Relaxed structures: In0.6875Ga0.3125P/Al0.6875Ga0.3125As on Al0.6875Ga0.3125As(110)

Each layer is strained to the substrate's lattice, and an alloy is one quasirandom cell.

Bulk In0.6875Ga0.3125P, strained in its (110) plane (5 Ga, 11 In and 16 P atoms), relaxed in r2SCAN+rVV10:
32
Lattice="8.0059 0 0 0 11.322 0 0 0 8.2058" pbc="T T T"
P 2.01 9.775 0.917
P 6.015 4.231 1.023
P 1.992 4.262 1.029
In 4.021 5.762 1.007
In 7.99 5.753 1.004
P 5.992 9.693 1.03
In 4.023 11.247 1.008
In 7.982 11.253 1.009
P 3.999 1.345 3.078
In 1.994 2.843 3.118
In 6.01 2.834 3.122
P 7.911 7.155 3.076
In 2.008 8.512 3.108
Ga 6.005 8.493 3.115
P 0.001 1.279 3.194
P 4.1 7.1 3.185
P 2.103 4.384 5.127
P 5.905 4.354 5.141
Ga 4.022 5.762 5.142
In 7.992 5.754 5.146
P 6.098 9.81 5.13
Ga 7.988 11.244 5.149
In 4.023 11.251 5.147
P 1.907 9.891 5.227
P 7.993 1.312 7.066
In 6.01 2.847 7.144
In 1.992 2.852 7.141
P 4.004 7.18 7.067
Ga 2.001 8.504 7.137
Ga 6.006 8.5 7.146
P 4.008 1.379 7.182
P 0.001 7.235 7.176

A superlattice of the two layers (22 Al, 32 As, 20 Ga, 22 In and 32 P atoms), relaxed in r2SCAN:
128
Lattice="8.0059 0 0 0 11.322 0 0 0 32.4241" pbc="T T T"
P 1.997 4.139 0.984
P 6.008 4.1 0.961
In 7.986 5.64 0.989
P 2.003 9.785 0.951
In 4.025 11.257 0.992
In 4.023 5.643 1.083
P 5.996 9.699 1.1
In 7.981 11.26 1.089
P 3.999 1.289 3.107
In 1.997 2.785 3.128
In 6.008 2.776 3.124
P 7.912 7.075 3.053
Ga 6.009 8.432 3.139
In 2.005 8.453 3.107
P 4.1 7.036 3.218
P 0.002 1.241 3.278
P 2.107 4.332 5.134
P 5.906 4.302 5.143
Ga 4.024 5.714 5.181
In 7.995 5.703 5.156
P 6.102 9.738 5.161
P 1.907 9.813 5.245
In 4.023 11.178 5.17
Ga 7.991 11.176 5.202
P 7.995 1.251 7.108
In 1.996 2.793 7.148
P 4.006 7.117 7.11
P 4.011 1.314 7.205
In 6.011 2.79 7.151
P 0.003 7.167 7.205
Ga 2.001 8.441 7.169
Ga 6.009 8.436 7.177
P 1.995 4.194 9.249
P 6.016 4.163 9.249
In 7.992 5.688 9.248
P 2.012 9.716 9.153
In 4.023 5.694 9.25
P 5.995 9.636 9.256
In 4.025 11.193 9.253
In 7.986 11.196 9.255
P 4 1.277 11.34
In 1.998 2.783 11.343
P 7.912 7.081 11.335
In 2.008 8.445 11.339
Ga 6.008 8.429 11.329
P 0.005 1.219 11.439
In 6.011 2.772 11.355
P 4.103 7.035 11.429
P 2.106 4.327 13.347
P 6.101 9.743 13.331
P 5.905 4.286 13.381
Ga 4.026 5.708 13.396
In 7.991 5.696 13.429
In 4.024 11.188 13.423
Ga 7.991 11.182 13.392
P 1.907 9.818 13.463
P 7.999 1.249 15.318
P 4.004 7.104 15.346
Ga 6.008 8.451 15.34
In 1.995 2.804 15.36
In 6.009 2.798 15.402
Ga 1.999 8.452 15.388
P 4.004 1.309 15.484
P 8.005 7.154 15.5
Al 4.003 5.777 17.333
As 5.998 9.913 17.342
Al 0.001 11.321 17.321
Al 4 -0.001 17.407
Al -0.001 5.781 17.414
As 2.006 9.91 17.379
As 1.996 4.377 17.45
As 6.009 4.385 17.469
As 8.004 1.462 19.32
As 4.002 1.47 19.375
Al 2 2.891 19.393
Al 6.004 2.891 19.401
As 3.998 7.145 19.373
As 0.002 7.152 19.428
Al 1.998 8.554 19.408
Ga 6.004 8.552 19.389
Al 4.001 0.077 21.39
Ga 8.004 0.067 21.361
As 1.995 4.295 21.401
As 6.008 4.294 21.406
Ga 4.004 5.713 21.369
Al 8.002 5.716 21.398
As 2.006 9.983 21.391
As 5.998 9.981 21.384
As 4.003 1.478 23.393
As 8.003 1.475 23.379
Al 2.001 2.889 23.403
Al 6.002 2.888 23.404
As 4.002 7.133 23.374
As 8.005 7.136 23.387
Ga 2 8.554 23.385
Ga 6.005 8.554 23.387
Al 4.002 0.053 25.381
Al 8.005 0.052 25.38
As 1.998 4.31 25.403
As 6.006 4.308 25.398
Al 4.004 5.721 25.383
Al 8.003 5.726 25.383
As 2.002 9.966 25.394
As 6.002 9.964 25.404
As 4.002 1.477 27.37
As 8.004 1.473 27.383
Al 2 2.889 27.404
Al 6.003 2.889 27.397
As 0.002 7.14 27.372
As 3.998 7.137 27.383
Al 1.998 8.553 27.396
Ga 6.003 8.551 27.423
Al 4 0.065 29.365
Ga 8.005 0.055 29.393
As 1.994 4.3 29.413
As 6.008 4.305 29.398
Ga 4.002 5.714 29.379
Al 8.003 5.718 29.352
As 2.005 9.974 29.393
As 5.997 9.973 29.439
As 4.005 1.498 31.326
As 8.004 7.162 31.304
As 8 1.482 31.381
Al 2 2.883 31.423
Al 6.003 2.878 31.391
As 4.002 7.147 31.358
Ga 2 8.543 31.387
Ga 6.004 8.54 31.451
